Relaxed structures from a DFT study of anatase TiO2 with 1 Ca for Ti and 1 O vacancy in 12 formula units; lowest arrangement found, stress-free

They can include metastable forms, forms that only their symmetry keeps from distorting, and reference structures, such as a clean host or a free molecule. Many lattices were held, and may come from another functional. Learned potentials proposed many of the starting structures, and made any amorphous part.

A crystal, started in the anatase structure (CaTi11O23), relaxed in PBEsol with the lattice free:
{"group": "Cm", "cell": {"a": 10.587, "b": 11.312, "c": 7.532, "beta": 110.51}, "sites": [["Ca", "2a", 0.0054, 0, 0.511], ["O", "2a", 0.0777, 0, 0.2467], ["O", "2a", 0.0943, 0, 0.8562], ["O", "2a", 0.235, 0, 0.6168], ["O", "2a", 0.2689, 0.5, 0.3828], ["O", "2a", 0.2875, 0.5, 0.8866], ["O", "2a", 0.4638, 0, 0.484], ["O", "2a", 0.4644, 0, 0.9969], ["O", "4b", 0.0432, 0.3206, 0.2715], ["O", "4b", 0.0439, 0.3369, 0.7735], ["O", "4b", 0.2002, 0.3194, 0.5995], ["O", "4b", 0.2023, 0.3333, 0.0987], ["O", "4b", 0.294, 0.1581, 0.3546], ["O", "4b", 0.2989, 0.1651, 0.9136], ["O", "4b", 0.4361, 0.3215, 0.4969], ["O", "4b", 0.4464, 0.3334, 0.9647], ["Ti", "2a", 0.2659, 0, 0.3957], ["Ti", "2a", 0.2727, 0, 0.8677], ["Ti", "2a", 0.4836, 0.5, 0.9948], ["Ti", "4b", 0.0027, 0.329, 0.0027], ["Ti", "4b", 0.244, 0.3302, 0.87], ["Ti", "4b", 0.2472, 0.3342, 0.3729], ["Ti", "4b", 0.4971, 0.1686, 0.4945]]}

A crystal, started in the anatase structure (CaTi11O23), relaxed in r2SCAN+rVV10 with the lattice free:
{"group": "Cm", "cell": {"a": 10.585, "b": 11.324, "c": 7.529, "beta": 110.54}, "sites": [["Ca", "2a", 0.0059, 0, 0.5116], ["O", "2a", 0.077, 0, 0.2465], ["O", "2a", 0.094, 0, 0.8555], ["O", "2a", 0.2365, 0, 0.6174], ["O", "2a", 0.268, 0.5, 0.3852], ["O", "2a", 0.2869, 0.5, 0.8845], ["O", "2a", 0.4642, 0, 0.4823], ["O", "2a", 0.4647, 0, 0.998], ["O", "4b", 0.0433, 0.3199, 0.2714], ["O", "4b", 0.0434, 0.3375, 0.7734], ["O", "4b", 0.2003, 0.3178, 0.5998], ["O", "4b", 0.2027, 0.3342, 0.099], ["O", "4b", 0.2938, 0.1579, 0.3537], ["O", "4b", 0.2988, 0.1648, 0.9152], ["O", "4b", 0.4363, 0.3215, 0.4967], ["O", "4b", 0.4463, 0.3335, 0.9639], ["Ti", "2a", 0.2657, 0, 0.3949], ["Ti", "2a", 0.2728, 0, 0.8685], ["Ti", "2a", 0.4834, 0.5, 0.9941], ["Ti", "4b", 0.0026, 0.329, 0.0029], ["Ti", "4b", 0.244, 0.3302, 0.87], ["Ti", "4b", 0.2473, 0.3342, 0.3732], ["Ti", "4b", 0.4971, 0.1687, 0.4944]]}

A crystal, started in the anatase structure (CaTi11O23), relaxed in LDA with the lattice free:
{"group": "Cm", "cell": {"a": 10.499, "b": 11.206, "c": 7.466, "beta": 110.51}, "sites": [["Ca", "2a", 0.0056, 0, 0.508], ["O", "2a", 0.0776, 0, 0.2454], ["O", "2a", 0.0924, 0, 0.8509], ["O", "2a", 0.2356, 0, 0.6154], ["O", "2a", 0.2693, 0.5, 0.3825], ["O", "2a", 0.2869, 0.5, 0.8861], ["O", "2a", 0.4641, 0, 0.4837], ["O", "2a", 0.4645, 0, 0.9982], ["O", "4b", 0.0434, 0.3195, 0.272], ["O", "4b", 0.0436, 0.3383, 0.7738], ["O", "4b", 0.2002, 0.3183, 0.6], ["O", "4b", 0.2025, 0.3338, 0.0993], ["O", "4b", 0.2944, 0.1588, 0.3524], ["O", "4b", 0.2985, 0.1648, 0.9158], ["O", "4b", 0.4365, 0.3218, 0.5016], ["O", "4b", 0.4464, 0.3332, 0.9631], ["Ti", "2a", 0.266, 0, 0.3934], ["Ti", "2a", 0.2717, 0, 0.8668], ["Ti", "2a", 0.4829, 0.5, 0.9922], ["Ti", "4b", 0.0028, 0.3295, 0.0034], ["Ti", "4b", 0.2439, 0.3301, 0.8706], ["Ti", "4b", 0.2475, 0.3337, 0.3737], ["Ti", "4b", 0.4975, 0.1689, 0.4957]]}
